Relaxed structures from a DFT study of MoOBr adsorbed on Si-terminated Mo3Si(110)

They can include metastable forms and reference structures, such as a clean host or a free molecule. Learned potentials proposed many of the starting structures, and made any amorphous part.

A slab (BrMo49OSi24), relaxed in rev-vdW-DF2 with the first 32 atoms held:
75
Lattice="11.9807 0 0 -3.9936 11.2955 0 0 0 22.5" pbc="T T F"
Si 5.99 0 6
Si 9.984 1.412 6
Si 1.997 2.824 6
Si 5.99 4.236 6
Si -1.997 5.648 6
Si 1.997 7.06 6
Si 5.99 8.472 6
Si -1.997 9.884 6
Mo 0.499 0.706 6.865
Mo 3.494 0.706 6.865
Mo -0.499 3.53 6.865
Mo 8.486 3.53 6.865
Mo 4.493 6.354 6.865
Mo 7.488 6.354 6.865
Mo 0.499 9.178 6.865
Mo 3.494 9.178 6.865
Mo 7.987 0.706 7.729
Mo 5.99 2.118 7.729
Mo 3.994 3.53 7.729
Mo 1.997 4.942 7.729
Mo 0 6.354 7.729
Mo -1.997 7.766 7.729
Mo 7.987 9.178 7.729
Mo 5.99 10.589 7.729
Mo 1.498 2.118 8.594
Mo 10.483 2.118 8.594
Mo 6.489 4.942 8.594
Mo 9.485 4.942 8.594
Mo 2.496 7.766 8.594
Mo 5.491 7.766 8.594
Mo -1.498 10.589 8.594
Mo 1.498 10.589 8.594
Si 0.009 0.013 9.439
Si 3.98 1.401 9.44
Si 7.997 2.842 9.444
Si 0.004 4.23 9.425
Si 4.007 5.664 9.441
Si 7.977 7.055 9.429
Si 0.003 8.475 9.448
Si 3.994 9.873 9.446
Mo 9.418 0.664 10.348
Mo 6.531 0.757 10.268
Mo 5.453 3.44 10.326
Mo 2.565 3.618 10.315
Mo 1.444 6.268 10.325
Mo -2.561 9.096 10.322
Mo 6.545 9.27 10.313
Mo -1.447 6.423 10.357
Mo 0.01 2.125 11.149
Mo 10.027 3.537 11.107
Mo 7.99 4.969 11.118
Mo 2.002 0.699 11.162
Mo 5.998 6.369 11.163
Mo 3.988 7.769 11.168
Mo 1.993 9.171 11.17
Mo -0.004 10.58 11.17
Mo 4.46 2.057 12.093
Mo 7.546 2.262 12.098
Mo 0.465 4.874 12.101
Mo 3.555 4.998 12.119
Mo 8.431 7.714 12.097
Mo -0.459 7.822 12.115
Mo 4.462 10.58 12.102
Mo 7.528 10.67 12.108
Si 6.056 0.095 12.685
Si 2.05 2.886 12.685
Si 5.96 4.202 12.719
Si 1.954 6.988 12.699
Si 6.028 8.558 12.686
Si -2.049 9.819 12.697
Si 10.011 1.358 12.844
Si -1.983 5.672 12.767
Mo 8.828 3.639 13.736
O 10.003 2.291 14.304
Br 7.375 4.797 15.388

A slab (BrMo49OSi24), relaxed in rev-vdW-DF2 with the first 32 atoms held:
75
Lattice="11.9807 0 0 -3.9936 11.2955 0 0 0 22.5" pbc="T T F"
Si 5.99 0 6
Si 9.984 1.412 6
Si 1.997 2.824 6
Si 5.99 4.236 6
Si -1.997 5.648 6
Si 1.997 7.06 6
Si 5.99 8.472 6
Si -1.997 9.884 6
Mo 0.499 0.706 6.865
Mo 3.494 0.706 6.865
Mo -0.499 3.53 6.865
Mo 8.486 3.53 6.865
Mo 4.493 6.354 6.865
Mo 7.488 6.354 6.865
Mo 0.499 9.178 6.865
Mo 3.494 9.178 6.865
Mo 7.987 0.706 7.729
Mo 5.99 2.118 7.729
Mo 3.994 3.53 7.729
Mo 1.997 4.942 7.729
Mo 0 6.354 7.729
Mo -1.997 7.766 7.729
Mo 7.987 9.178 7.729
Mo 5.99 10.589 7.729
Mo 1.498 2.118 8.594
Mo 10.483 2.118 8.594
Mo 6.489 4.942 8.594
Mo 9.485 4.942 8.594
Mo 2.496 7.766 8.594
Mo 5.491 7.766 8.594
Mo -1.498 10.589 8.594
Mo 1.498 10.589 8.594
Si 3.983 1.406 9.44
Si 7.996 2.824 9.441
Si 0.002 4.222 9.445
Si 3.999 5.66 9.427
Si 7.977 7.068 9.435
Si 0.013 8.479 9.438
Si 4.003 9.883 9.427
Si 0.014 0.017 9.452
Mo 9.432 0.609 10.339
Mo 6.569 0.771 10.338
Mo 5.427 3.457 10.311
Mo 2.548 3.62 10.313
Mo -1.456 6.399 10.281
Mo 6.542 9.285 10.32
Mo 1.437 6.31 10.361
Mo -2.516 9.102 10.364
Mo 5.996 6.348 11.149
Mo 4.02 7.773 11.12
Mo 2.025 9.187 11.094
Mo 0.021 10.623 11.113
Mo 2.009 0.715 11.186
Mo -0.007 2.112 11.172
Mo 9.981 3.521 11.165
Mo 7.983 4.933 11.152
Mo 4.428 2.111 12.101
Mo 7.556 2.221 12.086
Mo 0.427 4.886 12.085
Mo 3.522 5.046 12.092
Mo 8.427 7.675 12.054
Mo -0.449 7.859 12.066
Mo 7.552 10.636 12.134
Mo 4.403 10.454 12.201
Si 5.989 0.19 12.721
Si 9.925 1.312 12.712
Si 2.025 2.921 12.695
Si 5.932 4.185 12.683
Si -1.953 5.728 12.697
Si 6.049 8.517 12.682
Si 1.992 7.077 12.783
Si -2.026 9.865 12.79
Mo 1.214 9.343 13.607
O -0.793 9.187 13.836
Br 3.513 9.669 14.831

A slab (BrMo49OSi24), relaxed in rev-vdW-DF2 with the first 32 atoms held:
75
Lattice="11.9807 0 0 -3.9936 11.2955 0 0 0 22.5" pbc="T T F"
Si 5.99 0 6
Si 9.984 1.412 6
Si 1.997 2.824 6
Si 5.99 4.236 6
Si -1.997 5.648 6
Si 1.997 7.06 6
Si 5.99 8.472 6
Si -1.997 9.884 6
Mo 0.499 0.706 6.865
Mo 3.494 0.706 6.865
Mo -0.499 3.53 6.865
Mo 8.486 3.53 6.865
Mo 4.493 6.354 6.865
Mo 7.488 6.354 6.865
Mo 0.499 9.178 6.865
Mo 3.494 9.178 6.865
Mo 7.987 0.706 7.729
Mo 5.99 2.118 7.729
Mo 3.994 3.53 7.729
Mo 1.997 4.942 7.729
Mo 0 6.354 7.729
Mo -1.997 7.766 7.729
Mo 7.987 9.178 7.729
Mo 5.99 10.589 7.729
Mo 1.498 2.118 8.594
Mo 10.483 2.118 8.594
Mo 6.489 4.942 8.594
Mo 9.485 4.942 8.594
Mo 2.496 7.766 8.594
Mo 5.491 7.766 8.594
Mo -1.498 10.589 8.594
Mo 1.498 10.589 8.594
Si 11.976 0.011 9.434
Si 3.995 1.411 9.442
Si 7.995 2.822 9.419
Si -0.012 4.225 9.432
Si 3.995 5.659 9.435
Si 7.984 7.045 9.441
Si 0.014 8.471 9.446
Si 3.987 9.861 9.448
Mo 9.415 0.609 10.315
Mo 6.561 0.776 10.32
Mo 2.544 3.618 10.317
Mo 1.432 6.271 10.315
Mo -2.519 9.126 10.278
Mo 5.445 3.446 10.354
Mo -1.475 6.426 10.363
Mo 6.558 9.226 10.359
Mo 9.98 3.503 11.135
Mo 7.982 4.908 11.107
Mo 5.964 6.32 11.117
Mo 2.011 0.726 11.153
Mo 0.007 2.119 11.153
Mo 3.988 7.749 11.184
Mo 2.003 9.182 11.169
Mo 0.008 10.6 11.161
Mo 7.562 10.697 12.042
Mo 4.433 2.039 12.097
Mo 7.541 2.169 12.098
Mo 0.41 4.884 12.099
Mo 3.512 5.002 12.099
Mo 8.41 7.7 12.058
Mo -0.475 7.85 12.087
Mo 4.471 10.522 12.142
Si 6.045 0.064 12.701
Si 9.941 1.349 12.688
Si 2.029 2.905 12.692
Si 1.918 6.993 12.692
Si -2.054 9.829 12.691
Si 5.922 4.185 12.764
Si 9.937 5.66 12.783
Si 5.978 8.526 12.77
Mo 7.589 5.739 13.704
O 7.049 7.669 13.837
Br 8.003 4.563 15.802

A slab (BrMo49OSi24), relaxed in rev-vdW-DF2 with the first 32 atoms held:
75
Lattice="11.9807 0 0 -3.9936 11.2955 0 0 0 22.5" pbc="T T F"
Si 5.99 0 6
Si 9.984 1.412 6
Si 1.997 2.824 6
Si 5.99 4.236 6
Si -1.997 5.648 6
Si 1.997 7.06 6
Si 5.99 8.472 6
Si -1.997 9.884 6
Mo 0.499 0.706 6.865
Mo 3.494 0.706 6.865
Mo -0.499 3.53 6.865
Mo 8.486 3.53 6.865
Mo 4.493 6.354 6.865
Mo 7.488 6.354 6.865
Mo 0.499 9.178 6.865
Mo 3.494 9.178 6.865
Mo 7.987 0.706 7.729
Mo 5.99 2.118 7.729
Mo 3.994 3.53 7.729
Mo 1.997 4.942 7.729
Mo 0 6.354 7.729
Mo -1.997 7.766 7.729
Mo 7.987 9.178 7.729
Mo 5.99 10.589 7.729
Mo 1.498 2.118 8.594
Mo 10.483 2.118 8.594
Mo 6.489 4.942 8.594
Mo 9.485 4.942 8.594
Mo 2.496 7.766 8.594
Mo 5.491 7.766 8.594
Mo -1.498 10.589 8.594
Mo 1.498 10.589 8.594
Si -0.001 0.001 9.442
Si 3.999 1.401 9.434
Si 7.994 2.847 9.448
Si -0.014 4.236 9.446
Si 3.997 5.663 9.441
Si 7.986 7.049 9.435
Si 0.012 8.483 9.432
Si 3.985 9.885 9.419
Mo 9.413 0.636 10.32
Mo 6.559 0.803 10.315
Mo 2.519 3.581 10.277
Mo -1.432 6.436 10.315
Mo -2.544 9.089 10.317
Mo 5.423 3.482 10.359
Mo 1.475 6.281 10.363
Mo 6.536 9.262 10.353
Mo 6.016 6.387 11.117
Mo 3.998 7.799 11.107
Mo 2.001 9.204 11.135
Mo 1.983 0.685 11.153
Mo -0.008 2.107 11.161
Mo 9.978 3.525 11.169
Mo 7.993 4.959 11.183
Mo -0.007 10.588 11.153
Mo 4.42 2.011 12.042
Mo 7.509 2.186 12.143
Mo 0.475 4.857 12.087
Mo 3.57 5.007 12.058
Mo 8.469 7.705 12.099
Mo -0.409 7.823 12.099
Mo 4.44 10.538 12.098
Mo 7.548 10.668 12.097
Si 6.034 0.063 12.688
Si 9.929 1.348 12.701
Si 2.054 2.878 12.691
Si -1.918 5.714 12.692
Si -2.029 9.803 12.692
Si 6.003 4.182 12.771
Si 2.044 7.048 12.783
Si 6.06 8.522 12.763
Mo 4.393 6.967 13.703
O 4.931 5.037 13.837
Br 3.978 8.148 15.798

A slab (BrMo49OSi24), relaxed in rev-vdW-DF2 with the first 32 atoms held:
75
Lattice="11.9807 0 0 -3.9936 11.2955 0 0 0 22.5" pbc="T T F"
Si 5.99 0 6
Si 9.984 1.412 6
Si 1.997 2.824 6
Si 5.99 4.236 6
Si -1.997 5.648 6
Si 1.997 7.06 6
Si 5.99 8.472 6
Si -1.997 9.884 6
Mo 0.499 0.706 6.865
Mo 3.494 0.706 6.865
Mo -0.499 3.53 6.865
Mo 8.486 3.53 6.865
Mo 4.493 6.354 6.865
Mo 7.488 6.354 6.865
Mo 0.499 9.178 6.865
Mo 3.494 9.178 6.865
Mo 7.987 0.706 7.729
Mo 5.99 2.118 7.729
Mo 3.994 3.53 7.729
Mo 1.997 4.942 7.729
Mo 0 6.354 7.729
Mo -1.997 7.766 7.729
Mo 7.987 9.178 7.729
Mo 5.99 10.589 7.729
Mo 1.498 2.118 8.594
Mo 10.483 2.118 8.594
Mo 6.489 4.942 8.594
Mo 9.485 4.942 8.594
Mo 2.496 7.766 8.594
Mo 5.491 7.766 8.594
Mo -1.498 10.589 8.594
Mo 1.498 10.589 8.594
Si 0.019 0.008 9.44
Si 3.986 1.414 9.446
Si 7.989 2.831 9.442
Si -0.009 4.225 9.438
Si 4.002 5.659 9.439
Si 7.986 7.049 9.445
Si 0.008 8.47 9.436
Si 3.979 9.875 9.439
Mo 9.429 0.623 10.301
Mo 6.509 0.789 10.349
Mo 5.433 3.452 10.323
Mo 2.576 3.599 10.314
Mo 1.425 6.282 10.31
Mo -1.436 6.442 10.329
Mo -2.518 9.098 10.346
Mo 6.551 9.255 10.306
Mo 1.991 9.159 11.147
Mo 0.001 10.587 11.094
Mo 1.997 0.721 11.161
Mo -0.009 2.114 11.153
Mo 9.982 3.54 11.16
Mo 7.983 4.939 11.171
Mo 5.986 6.34 11.165
Mo 3.999 7.761 11.155
Mo 7.552 2.203 12.075
Mo 0.434 4.887 12.086
Mo 3.546 4.997 12.104
Mo 8.415 7.67 12.081
Mo 4.489 10.523 12.086
Mo 7.513 10.649 12.094
Mo 4.366 1.999 12.221
Mo -0.414 7.886 12.199
Si 9.94 1.353 12.682
Si 1.981 2.94 12.672
Si 5.921 4.128 12.712
Si -1.94 5.743 12.706
Si 1.979 6.976 12.67
Si 6.04 8.525 12.685
Si -2.13 9.832 12.746
Si 2.158 11.291 12.73
Mo -0.041 10.826 13.75
O 3.818 1.251 14.206
Br 0.157 8.558 14.922
